Relaxed structures: Im-3 IrP3(100) on I4/mmm Ba2SnO4(001)

1 cell of IrP3(100) on 4 of Ba2SnO4(001), with [010] along [010]; the film is strained by +3.3% and +3.3% in the plane and −1.7% along its normal. The learned potential PET-MAD placed the film on the substrate, for up to three pairs of terminations. DFT then relaxed up to 6 Å on each side of the interface, with the rest of the substrate held and the rest of the film rigid, and the same atoms of each slab alone.

The interface (24 Ba, 24 Ir, 48 O, 72 P and 12 Sn atoms), relaxed in r2SCAN+rVV10:
180
Lattice="8.2876 0 0 0 8.2876 0 0 0 56" pbc="T T F"
O 4.139 0.004 6.755
O 8.283 0.004 6.755
O 4.139 4.147 6.755
O 8.283 4.147 6.755
Ba 2.072 2.072 6.853
Ba 6.216 2.072 6.853
Ba 2.072 6.216 6.853
Ba 6.216 6.216 6.853
O 2.069 0.001 8.797
Sn 4.14 0.001 8.794
O 6.213 0.001 8.797
Sn 8.284 0.001 8.794
O 4.142 2.074 8.797
O 8.286 2.074 8.797
O 2.069 4.144 8.797
Sn 4.14 4.145 8.794
O 6.213 4.144 8.797
Sn 8.284 4.145 8.794
O 4.142 6.217 8.797
O 8.286 6.217 8.797
Ba 2.067 2.071 10.739
Ba 6.211 2.071 10.739
Ba 2.067 6.215 10.739
Ba 6.211 6.215 10.739
O -0.001 0.005 10.863
O 4.143 0.005 10.863
O -0.001 4.149 10.863
O 4.143 4.149 10.863
O 2.072 2.072 13.36
O 6.216 2.072 13.36
O 2.072 6.216 13.36
O 6.216 6.216 13.36
Ba 0 0 13.484
Ba 4.144 0 13.484
Ba 0 4.144 13.484
Ba 4.144 4.144 13.484
O 2.072 0 15.431
O 6.216 0 15.431
O 0 2.072 15.431
Sn 2.072 2.072 15.431
O 4.144 2.072 15.431
Sn 6.216 2.072 15.431
O 2.072 4.144 15.431
O 6.216 4.144 15.431
O 0 6.216 15.431
Sn 2.072 6.216 15.431
O 4.144 6.216 15.431
Sn 6.216 6.216 15.431
Ba 0 0 17.377
Ba 4.144 0 17.377
Ba 0 4.144 17.377
Ba 4.144 4.144 17.377
O 2.072 2.072 17.501
O 6.216 2.072 17.501
O 2.072 6.216 17.501
O 6.216 6.216 17.501
O 0.005 0.002 19.984
O 4.141 0.002 19.984
O 4.235 4.146 20.021
O 8.198 4.146 20.021
Ba 2.073 2.08 20.138
Ba 6.217 2.083 20.148
Ba 2.073 6.212 20.138
Ba 6.217 6.209 20.149
O 2.073 0.002 21.965
Sn 4.156 0.002 22.028
O 6.217 0.002 21.978
Sn 8.277 0.002 22.028
O -0.001 2.122 22.096
O 4.147 2.122 22.096
O 2.073 4.146 22.078
Sn 4.166 4.146 22.08
Sn 8.267 4.146 22.08
O 0 6.171 22.096
O 4.146 6.171 22.097
O 6.217 4.146 22.407
O 4.153 0.003 24.007
O 8.28 0.003 24.007
Ba 2.073 1.961 24.033
Ba 2.073 6.331 24.035
Ba 6.217 1.829 24.288
Ba 6.217 6.469 24.29
O 0.33 4.146 24.363
O 3.816 4.146 24.363
P 4.588 4.15 25.842
P 7.846 4.149 25.842
P 2.073 1.083 26.924
P 2.072 7.224 26.923
P 5.172 0.01 27.056
P 7.262 0.01 27.056
Ir 0.041 2.142 27.512
Ir 4.105 2.141 27.511
Ir 0.041 6.167 27.512
Ir 4.104 6.167 27.512
P 6.217 2.992 28.291
P 0.946 4.154 28.329
P 3.2 4.154 28.329
P 6.216 5.316 28.29
P 3.274 1.148 29.464
P 0.873 1.15 29.466
P 0.871 7.159 29.464
P 3.273 7.158 29.465
P 6.217 2.95 30.557
P 6.215 5.358 30.556
P 0.927 4.153 30.682
P 3.219 4.154 30.681
Ir 0.003 2.083 31.436
Ir 4.142 2.079 31.434
Ir 4.146 6.227 31.435
Ir 8.287 6.226 31.435
P 5.068 0.01 32.232
P 7.365 0.008 32.23
P 2.079 1.217 32.289
P 2.066 7.081 32.289
P 5.01 3.026 33.407
P 7.403 3.007 33.406
P 5.028 5.3 33.406
P 7.424 5.28 33.404
P 2.08 1.227 34.528
P 2.065 7.086 34.525
P 5.067 0.012 34.586
P 7.367 0.005 34.587
Ir 0.002 2.083 35.378
Ir 4.143 2.082 35.378
Ir 4.147 6.227 35.379
Ir 8.286 6.223 35.377
P 6.21 2.937 36.232
P 0.924 4.154 36.175
P 3.222 4.152 36.173
P 6.223 5.361 36.232
P 3.28 1.136 37.347
P 0.884 1.156 37.349
P 3.259 7.151 37.349
P 0.866 7.17 37.35
P 6.208 2.942 38.469
P 3.223 4.149 38.53
P 0.923 4.156 38.529
P 6.224 5.37 38.471
Ir 0.003 2.083 39.322
Ir 4.142 2.079 39.32
Ir 4.146 6.227 39.321
Ir 8.287 6.226 39.321
P 5.068 0.01 40.118
P 7.365 0.008 40.116
P 2.079 1.217 40.175
P 2.066 7.081 40.175
P 5.01 3.026 41.293
P 7.403 3.007 41.292
P 5.028 5.3 41.292
P 7.424 5.28 41.29
P 2.08 1.227 42.414
P 2.065 7.086 42.412
P 5.067 0.012 42.472
P 7.367 0.005 42.474
Ir 0.002 2.083 43.264
Ir 4.143 2.082 43.264
Ir 4.147 6.227 43.265
Ir 8.286 6.223 43.263
P 0.928 4.155 44.072
P 3.221 4.158 44.073
P 6.217 5.352 44.128
P 6.218 2.956 44.159
P 0.884 1.136 45.19
P 3.256 1.134 45.189
P 0.89 7.134 45.213
P 3.247 7.132 45.212
P 6.218 3 46.447
P 0.94 4.136 46.437
P 3.203 4.137 46.437
P 6.218 5.333 46.385
Ir 0.043 2.001 47.056
Ir 4.105 2.001 47.054
Ir 4.154 6.245 47.173
Ir 8.277 6.248 47.177
P 5.18 0.01 47.481
P 7.251 0.013 47.484
P 2.074 1.071 47.812
P 2.073 7.205 47.857
P 5.208 5.351 49.178
P 7.218 5.361 49.18

The strained slab of Im-3 IrP3(100) alone (24 Ir and 72 P atoms), relaxed in r2SCAN+rVV10:
96
Lattice="8.2876 0 0 0 8.2876 0 0 0 38.4" pbc="T T F"
P 5.144 4.158 7.625
P 7.289 4.158 7.624
P 2.072 1.106 8.315
P 2.072 7.212 8.317
P 5.192 0.015 8.626
P 7.239 0.015 8.625
Ir 4.153 2.142 9.076
Ir 8.28 2.142 9.076
Ir 4.152 6.175 9.076
Ir 8.279 6.176 9.076
P 6.217 3 9.921
P 0.945 4.159 9.863
P 3.198 4.158 9.863
P 6.216 5.316 9.919
P 0.873 1.168 10.989
P 3.274 1.165 10.988
P 0.87 7.153 10.988
P 3.272 7.151 10.989
P 6.217 2.956 12.17
P 0.927 4.158 12.216
P 3.219 4.159 12.215
P 6.216 5.362 12.169
Ir 0.003 2.088 12.992
Ir 4.143 2.084 12.99
Ir -0.001 6.231 12.991
Ir 4.146 6.232 12.991
P 5.068 0.015 13.788
P 7.366 0.013 13.786
P 2.079 1.222 13.845
P 2.067 7.086 13.845
P 5.01 3.031 14.963
P 7.403 3.012 14.962
P 5.028 5.305 14.962
P 7.425 5.285 14.96
P 5.068 0.017 16.142
P 7.367 0.011 16.143
P 2.08 1.232 16.084
P 2.065 7.091 16.082
Ir 0.002 2.088 16.934
Ir 4.143 2.087 16.934
Ir 4.147 6.232 16.935
Ir 8.286 6.228 16.933
P 0.924 4.159 17.731
P 3.222 4.157 17.729
P 6.21 2.942 17.788
P 6.223 5.366 17.788
P 3.281 1.141 18.904
P 0.884 1.161 18.905
P 0.867 7.175 18.906
P 3.259 7.156 18.905
P 6.209 2.947 20.025
P 6.224 5.375 20.027
P 0.924 4.161 20.085
P 3.223 4.154 20.087
Ir 0.003 2.088 20.878
Ir 4.143 2.084 20.876
Ir -0.001 6.231 20.877
Ir 4.146 6.232 20.877
P 5.068 0.015 21.674
P 7.366 0.013 21.672
P 2.079 1.222 21.731
P 2.067 7.086 21.731
P 5.01 3.031 22.849
P 7.403 3.012 22.848
P 5.028 5.305 22.848
P 7.425 5.285 22.847
P 5.068 0.017 24.028
P 7.367 0.011 24.03
P 2.08 1.232 23.97
P 2.065 7.091 23.968
Ir 0.002 2.088 24.82
Ir 4.143 2.087 24.82
Ir 4.147 6.232 24.821
Ir 8.286 6.228 24.82
P 0.928 4.16 25.628
P 3.221 4.163 25.629
P 6.218 2.961 25.715
P 6.217 5.357 25.685
P 0.884 1.141 26.746
P 3.257 1.139 26.746
P 0.89 7.139 26.769
P 3.247 7.137 26.768
P 6.218 5.338 27.941
P 6.218 3.005 28.004
P 0.941 4.141 27.993
P 3.204 4.142 27.993
Ir 0.043 2.006 28.612
Ir 4.105 2.006 28.61
Ir 4.154 6.25 28.729
Ir 8.277 6.253 28.734
P 5.181 0.015 29.038
P 7.252 0.018 29.041
P 2.074 1.076 29.369
P 2.073 7.21 29.413
P 5.208 5.356 30.734
P 7.218 5.366 30.736
